Relaxed structures: Pm-3m ScPt3(100) on Fm-3m Cu(111)

5 cells of ScPt3(100) on 15 of Cu(111), with [02-1] along [3-41]; the film is strained by +4.4% and +0.4% in the plane and −2.2% along its normal. The learned potential PET-MAD placed the film on the substrate, for up to three pairs of terminations. DFT then relaxed up to 6 Å on each side of the interface, with the rest of the substrate held and the rest of the film rigid, and the same atoms of each slab alone.

The interface (90 Cu, 45 Pt and 15 Sc atoms), relaxed in r2SCAN+rVV10:
150
Lattice="-2.5239 8.7432 0 -8.8338 -2.1858 0 0 0 35.84" pbc="T T F"
Cu -7.571 -1.462 6.92
Cu -8.833 0.724 6.92
Cu -6.309 0.724 6.92
Cu -3.785 0.724 6.92
Cu -1.261 0.724 6.92
Cu -10.095 2.909 6.92
Cu -7.571 2.909 6.92
Cu -5.047 2.909 6.92
Cu -2.523 2.909 6.92
Cu -8.833 5.095 6.92
Cu -6.309 5.095 6.92
Cu -3.785 5.095 6.92
Cu -7.571 7.281 6.92
Cu -5.047 7.281 6.92
Cu -2.523 7.281 6.92
Cu -8.834 -0.734 8.948
Cu -6.31 -0.734 8.948
Cu -3.786 -0.734 8.948
Cu -7.572 1.452 8.948
Cu -5.048 1.452 8.948
Cu -2.524 1.452 8.948
Cu -8.834 3.638 8.948
Cu -6.31 3.638 8.948
Cu -3.786 3.638 8.948
Cu -1.262 3.638 8.948
Cu -10.096 5.823 8.948
Cu -7.572 5.824 8.948
Cu -5.048 5.824 8.948
Cu -2.524 5.824 8.948
Cu -3.786 8.009 8.948
Cu -8.829 -2.184 10.98
Cu -7.567 0.002 10.98
Cu -5.043 0.002 10.98
Cu -2.519 0.002 10.98
Cu -8.829 2.188 10.98
Cu -6.305 2.188 10.98
Cu -3.781 2.188 10.98
Cu -1.257 2.188 10.98
Cu -10.091 4.374 10.98
Cu -7.567 4.374 10.98
Cu -5.043 4.374 10.98
Cu -2.519 4.374 10.98
Cu -8.829 6.559 10.98
Cu -6.305 6.559 10.98
Cu -3.781 6.559 10.98
Cu -7.541 -1.466 13.043
Cu -8.831 0.722 13.021
Cu -6.304 0.717 13.008
Cu -3.772 0.713 13.019
Cu -1.239 0.714 13.023
Cu -10.094 2.925 13.005
Cu -7.571 2.917 13
Cu -5.042 2.912 13.007
Cu -2.522 2.913 13
Cu -6.303 5.118 13.032
Cu -3.786 5.113 13.018
Cu -8.822 5.117 13.059
Cu -7.543 7.285 13.056
Cu -5.018 7.297 13.066
Cu -2.504 7.307 13.068
Cu -8.793 -0.764 15.048
Cu -5.031 1.436 15.016
Cu -2.492 1.432 15.015
Cu -7.56 1.458 15.028
Cu -8.842 3.631 15.043
Cu -6.315 3.635 15.015
Cu -3.788 3.653 15.027
Cu -1.268 3.659 15.026
Cu -6.268 -0.75 15.099
Cu -3.741 -0.737 15.14
Cu -7.555 5.833 15.143
Cu -5.04 5.832 15.102
Cu -2.527 5.827 15.051
Cu -10.068 5.842 15.198
Cu -3.75 8.03 15.193
Cu -7.559 0.044 17.023
Cu -6.223 2.169 17.042
Cu -3.713 2.194 16.962
Cu -1.213 2.214 16.957
Cu -5.04 0.051 17.115
Cu -8.814 2.129 17.094
Cu -10.11 4.27 17.09
Cu -7.609 4.267 17.052
Cu -5.127 4.311 17.081
Cu -2.574 4.335 17.108
Cu -3.748 6.501 17.146
Cu -6.256 6.538 17.219
Cu -2.542 0.061 17.297
Cu -8.808 -2.161 17.393
Cu -8.753 6.555 17.39
Pt -4.451 -0.903 19.322
Pt -7.367 -0.703 19.335
Pt -1.477 1.691 19.309
Pt -4.448 1.923 19.27
Pt -7.318 2.192 19.259
Pt -10.13 2.435 19.267
Pt -4.159 4.841 19.278
Pt -7.069 5.073 19.299
Pt -10.01 5.271 19.34
Pt -4.091 7.644 19.348
Sc -2.845 3.267 21.135
Sc -0.067 0.221 21.203
Pt -2.994 0.441 21.207
Sc -5.894 0.662 21.189
Pt -8.784 0.864 21.172
Pt -5.735 3.496 21.162
Sc -8.617 3.715 21.186
Pt -2.682 6.116 21.21
Sc -5.579 6.322 21.221
Pt -8.485 6.55 21.225
Pt -4.475 -0.873 23.131
Pt -7.381 -0.656 23.119
Pt -1.456 1.752 23.117
Pt -4.356 1.97 23.111
Pt -7.254 2.183 23.113
Pt -10.152 2.393 23.11
Pt -4.212 4.795 23.117
Pt -7.114 5.017 23.124
Pt -10.018 5.242 23.128
Pt -4.094 7.649 23.125
Sc -8.893 -1.971 25.03
Pt -2.957 0.434 25.034
Sc -5.865 0.652 25.03
Pt -8.762 0.871 25.034
Sc -2.836 3.275 25.03
Pt -5.734 3.494 25.034
Sc -8.641 3.712 25.03
Pt -2.705 6.117 25.034
Sc -5.612 6.335 25.03
Pt -8.51 6.554 25.034
Pt -4.471 -0.875 26.99
Pt -7.376 -0.657 26.989
Pt -1.443 1.748 26.99
Pt -4.348 1.966 26.989
Pt -7.248 2.186 26.99
Pt -10.153 2.403 26.989
Pt -4.219 4.809 26.99
Pt -7.124 5.026 26.989
Pt -10.024 5.246 26.99
Pt -4.095 7.649 26.989
Sc -8.891 -1.969 28.921
Pt -2.958 0.438 28.872
Sc -5.863 0.654 28.921
Pt -8.763 0.875 28.872
Sc -2.834 3.277 28.921
Pt -5.734 3.498 28.872
Sc -8.639 3.714 28.921
Pt -2.706 6.121 28.872
Sc -5.61 6.337 28.921
Pt -8.511 6.558 28.872

The strained slab of Pm-3m ScPt3(100) alone (45 Pt and 15 Sc atoms), relaxed in r2SCAN+rVV10:
60
Lattice="-2.5239 8.7432 0 -8.8338 -2.1858 0 0 0 23.04" pbc="T T F"
Pt -4.477 -0.87 6.737
Pt -7.379 -0.652 6.741
Pt -1.448 1.753 6.737
Pt -4.351 1.971 6.741
Pt -7.253 2.19 6.737
Pt -10.155 2.409 6.741
Pt -4.224 4.813 6.737
Pt -7.127 5.032 6.741
Pt -10.029 5.25 6.737
Pt -4.098 7.655 6.741
Sc -8.894 -1.963 8.522
Sc -5.866 0.66 8.522
Sc -2.837 3.283 8.522
Sc -8.64 3.72 8.523
Sc -5.613 6.343 8.522
Pt -2.963 0.442 8.586
Pt -8.768 0.879 8.586
Pt -5.739 3.502 8.586
Pt -2.71 6.124 8.586
Pt -8.515 6.562 8.586
Pt -4.477 -0.87 10.502
Pt -7.38 -0.652 10.5
Pt -1.449 1.754 10.502
Pt -4.351 1.971 10.5
Pt -7.253 2.19 10.502
Pt -10.156 2.408 10.5
Pt -4.225 4.814 10.502
Pt -7.127 5.031 10.5
Pt -10.03 5.251 10.502
Pt -4.099 7.654 10.5
Sc -8.897 -1.963 12.415
Pt -2.961 0.442 12.418
Sc -5.868 0.66 12.415
Pt -8.766 0.879 12.418
Sc -2.839 3.283 12.415
Pt -5.737 3.502 12.418
Sc -8.644 3.72 12.415
Pt -2.708 6.125 12.418
Sc -5.616 6.343 12.415
Pt -8.514 6.562 12.418
Pt -4.475 -0.867 14.375
Pt -7.38 -0.649 14.373
Pt -1.446 1.756 14.375
Pt -4.351 1.974 14.373
Pt -7.251 2.194 14.375
Pt -10.156 2.411 14.373
Pt -4.222 4.817 14.375
Pt -7.127 5.034 14.373
Pt -10.028 5.254 14.375
Pt -4.099 7.657 14.373
Sc -8.895 -1.961 16.305
Pt -2.962 0.446 16.256
Sc -5.866 0.662 16.305
Pt -8.767 0.883 16.256
Sc -2.837 3.285 16.305
Pt -5.738 3.506 16.256
Sc -8.642 3.722 16.305
Pt -2.709 6.129 16.256
Sc -5.614 6.345 16.305
Pt -8.514 6.566 16.256

The interface (90 Cu, 45 Pt and 15 Sc atoms), relaxed in r2SCAN+rVV10:
150
Lattice="-2.5239 8.7432 0 -8.8338 -2.1858 0 0 0 35.84" pbc="T T F"
Cu -7.571 -1.462 6.916
Cu -8.833 0.724 6.916
Cu -6.309 0.724 6.916
Cu -3.785 0.724 6.916
Cu -1.261 0.724 6.916
Cu -10.095 2.909 6.916
Cu -7.571 2.909 6.916
Cu -5.047 2.909 6.916
Cu -2.523 2.909 6.916
Cu -8.833 5.095 6.916
Cu -6.309 5.095 6.916
Cu -3.785 5.095 6.916
Cu -7.571 7.281 6.916
Cu -5.047 7.281 6.916
Cu -2.523 7.281 6.916
Cu -8.834 -0.734 8.944
Cu -6.31 -0.734 8.944
Cu -3.786 -0.734 8.944
Cu -7.572 1.452 8.944
Cu -5.048 1.452 8.944
Cu -2.524 1.452 8.944
Cu -8.834 3.638 8.944
Cu -6.31 3.638 8.944
Cu -3.786 3.638 8.944
Cu -1.262 3.638 8.944
Cu -10.096 5.823 8.944
Cu -7.572 5.824 8.944
Cu -5.048 5.824 8.944
Cu -2.524 5.824 8.944
Cu -3.786 8.009 8.944
Cu -8.829 -2.184 10.976
Cu -7.567 0.002 10.976
Cu -5.043 0.002 10.976
Cu -2.519 0.002 10.976
Cu -8.829 2.188 10.976
Cu -6.305 2.188 10.976
Cu -3.781 2.188 10.976
Cu -1.257 2.188 10.976
Cu -10.091 4.374 10.976
Cu -7.567 4.374 10.976
Cu -5.043 4.374 10.976
Cu -2.519 4.374 10.976
Cu -8.829 6.559 10.976
Cu -6.305 6.559 10.976
Cu -3.781 6.559 10.976
Cu -7.579 -1.459 12.996
Cu -8.83 0.75 13.042
Cu -6.307 0.744 13.007
Cu -3.79 0.743 13.006
Cu -1.271 0.726 12.986
Cu -10.078 2.913 13.045
Cu -8.822 5.085 13.013
Cu -6.292 5.091 13.018
Cu -3.761 5.085 13.035
Cu -7.575 7.278 12.994
Cu -5.042 7.277 13.008
Cu -2.522 7.275 13.023
Cu -7.553 2.923 13.057
Cu -5.032 2.933 13.059
Cu -2.51 2.934 13.059
Cu -8.864 -0.741 14.999
Cu -6.318 -0.727 15.004
Cu -3.797 -0.713 14.991
Cu -2.526 1.456 15.032
Cu -10.078 5.833 15.015
Cu -7.554 5.808 15.029
Cu -5.004 5.808 15.037
Cu -7.555 1.475 15.101
Cu -5.053 1.465 15.064
Cu -8.819 3.629 15.12
Cu -2.496 5.809 15.095
Cu -3.79 8.026 15.052
Cu -6.28 3.661 15.152
Cu -3.767 3.655 15.201
Cu -1.246 3.665 15.177
Cu -7.625 -0.071 16.998
Cu -8.755 6.557 17.045
Cu -6.25 6.582 16.95
Cu -5.118 -0.053 17.066
Cu -2.571 -0.042 17.09
Cu -3.767 2.087 17.118
Cu -1.288 2.09 17.078
Cu -10.097 4.434 17.084
Cu -11.301 6.547 17.078
Cu -3.758 6.611 17.06
Cu -6.244 2.153 17.181
Cu -7.597 4.399 17.181
Cu -8.76 2.142 17.329
Cu -5.086 4.416 17.344
Cu -2.494 4.373 17.395
Pt -4.043 0.299 19.283
Pt -9.787 6.352 19.283
Sc -1.232 0.042 19.444
Sc -6.99 0.506 19.448
Pt -1.085 2.976 19.363
Pt -6.899 3.312 19.354
Pt -3.883 5.826 19.367
Sc -6.822 6.131 19.436
Sc -4.002 3.091 19.524
Sc -9.798 3.536 19.516
Pt -5.644 -1.057 21.246
Pt -8.542 -0.827 21.277
Pt -2.586 1.561 21.309
Pt -5.507 1.767 21.321
Pt -8.388 2.01 21.332
Pt -5.425 4.627 21.331
Pt -8.303 4.866 21.31
Pt -2.392 7.255 21.302
Pt -5.274 7.459 21.268
Pt -2.483 4.409 21.359
Pt -4.126 0.246 23.239
Pt -9.686 6.385 23.238
Sc -1.227 0.037 23.255
Sc -7.027 0.464 23.261
Pt -1.09 2.878 23.253
Sc -4.002 3.091 23.269
Pt -6.905 3.318 23.261
Sc -9.808 3.545 23.268
Pt -3.887 5.942 23.251
Sc -6.785 6.169 23.259
Pt -5.644 -1.055 25.166
Pt -8.546 -0.836 25.166
Pt -2.615 1.568 25.166
Pt -5.517 1.787 25.166
Pt -8.42 2.005 25.166
Pt -2.489 4.41 25.166
Pt -5.392 4.628 25.166
Pt -8.294 4.847 25.166
Pt -2.363 7.251 25.166
Pt -5.265 7.47 25.166
Sc -1.222 0.039 27.149
Pt -4.13 0.255 27.083
Sc -7.027 0.476 27.149
Pt -1.101 2.878 27.083
Sc -3.999 3.099 27.149
Pt -6.906 3.315 27.083
Sc -9.804 3.536 27.149
Pt -3.877 5.938 27.083
Sc -6.775 6.159 27.149
Pt -9.682 6.375 27.083
Pt -5.642 -1.056 28.941
Pt -8.542 -0.836 28.937
Pt -2.613 1.567 28.941
Pt -5.514 1.787 28.937
Pt -8.418 2.005 28.941
Pt -2.485 4.41 28.937
Pt -5.389 4.627 28.941
Pt -8.29 4.847 28.937
Pt -2.361 7.25 28.941
Pt -5.261 7.47 28.937

The strained slab of Pm-3m ScPt3(100) alone (45 Pt and 15 Sc atoms), relaxed in r2SCAN+rVV10:
60
Lattice="-2.5239 8.7432 0 -8.8338 -2.1858 0 0 0 23.04" pbc="T T F"
Sc -1.229 0.038 6.792
Pt -4.131 0.257 6.821
Sc -7.034 0.476 6.792
Pt -1.102 2.88 6.821
Sc -4.005 3.099 6.792
Pt -6.907 3.317 6.821
Sc -9.81 3.536 6.792
Pt -3.879 5.941 6.821
Sc -6.781 6.159 6.792
Pt -9.684 6.378 6.821
Pt -5.646 -1.054 8.677
Pt -8.548 -0.836 8.668
Pt -2.617 1.569 8.677
Pt -5.519 1.787 8.668
Pt -8.422 2.006 8.677
Pt -2.491 4.41 8.668
Pt -5.393 4.629 8.677
Pt -8.296 4.848 8.668
Pt -2.365 7.252 8.677
Pt -5.267 7.47 8.668
Sc -1.229 0.039 10.614
Pt -4.131 0.257 10.609
Sc -7.034 0.476 10.614
Pt -1.103 2.88 10.609
Sc -4.005 3.099 10.614
Pt -6.908 3.318 10.609
Sc -9.81 3.536 10.614
Pt -3.879 5.941 10.609
Sc -6.781 6.159 10.614
Pt -9.684 6.378 10.609
Pt -5.646 -1.054 12.529
Pt -8.548 -0.835 12.528
Pt -2.617 1.569 12.529
Pt -5.519 1.787 12.528
Pt -8.422 2.006 12.529
Pt -2.491 4.41 12.528
Pt -5.394 4.629 12.529
Pt -8.296 4.848 12.528
Pt -2.365 7.252 12.529
Pt -5.267 7.471 12.528
Pt -4.132 0.256 14.445
Pt -1.103 2.879 14.445
Pt -6.908 3.316 14.445
Pt -3.879 5.939 14.445
Pt -9.684 6.376 14.445
Sc -1.224 0.04 14.511
Sc -7.03 0.477 14.511
Sc -4.001 3.1 14.511
Sc -9.806 3.537 14.511
Sc -6.777 6.16 14.511
Pt -5.644 -1.055 16.303
Pt -8.544 -0.836 16.299
Pt -2.615 1.568 16.303
Pt -5.516 1.787 16.299
Pt -8.42 2.005 16.303
Pt -2.487 4.41 16.299
Pt -5.391 4.628 16.303
Pt -8.292 4.847 16.299
Pt -2.363 7.251 16.303
Pt -5.263 7.471 16.299
